Relaxed crystal structures

Gd2AuAl6Si4 (R-3m), relaxed in PBE:
{"group": "R-3m", "cell": {"a": 4.21, "c": 50.86}, "sites": [["Gd", "6c", 0, 0, 0.4343], ["Au", "3a", 0, 0, 0], ["Al", "6c", 0, 0, 0.0518], ["Al", "6c", 0, 0, 0.1853], ["Al", "6c", 0, 0, 0.3168], ["Si", "6c", 0, 0, 0.1353], ["Si", "6c", 0, 0, 0.2662]]}

LiYSi (P-62m), relaxed in PBE:
{"group": "P-62m", "cell": {"a": 7.022, "c": 4.224}, "sites": [["Y", "3g", 0.5742, 0, 0.5], ["Li", "3f", 0.2321, 0, 0], ["Si", "2c", "1/3", "2/3", 0], ["Si", "1b", 0, 0, 0.5]]}

Li10Si2As (R-3m), relaxed in PBE:
{"group": "R-3m", "cell": {"a": 4.36, "c": 34.628}, "sites": [["As", "3a", 0, 0, 0], ["Li", "6c", 0, 0, 0.0761], ["Li", "6c", 0, 0, 0.1496], ["Si", "6c", 0, 0, 0.2271], ["Li", "6c", 0, 0, 0.306], ["Li", "6c", 0, 0, 0.3827], ["Li", "6c", 0, 0, 0.4569]]}

Li8SiAs (P-3m1), relaxed in PBE:
{"group": "P-3m1", "cell": {"a": 4.407, "c": 18.788}, "sites": [["As", "2d", "1/3", "2/3", 0.1033], ["Si", "2d", "1/3", "2/3", 0.68], ["Li", "2d", "1/3", "2/3", 0.9647], ["Li", "2d", "1/3", "2/3", 0.2398], ["Li", "2d", "1/3", "2/3", 0.8253], ["Li", "2d", "1/3", "2/3", 0.5401], ["Li", "2d", "1/3", "2/3", 0.3689], ["Li", "2c", 0, 0, 0.1031], ["Li", "2c", 0, 0, 0.2797], ["Li", "2c", 0, 0, 0.4088]]}

Li10Si2As (P-6m2), relaxed in PBE:
{"group": "P-6m2", "cell": {"a": 4.403, "c": 13.241}, "sites": [["As", "1a", 0, 0, 0], ["Si", "2h", "1/3", "2/3", 0.3043], ["Li", "1e", "2/3", "1/3", 0], ["Li", "2g", 0, 0, 0.1927], ["Li", "2g", 0, 0, 0.3777], ["Li", "2h", "1/3", "2/3", 0.0991], ["Li", "1d", "1/3", "2/3", 0.5], ["Li", "2i", "2/3", "1/3", 0.301]]}
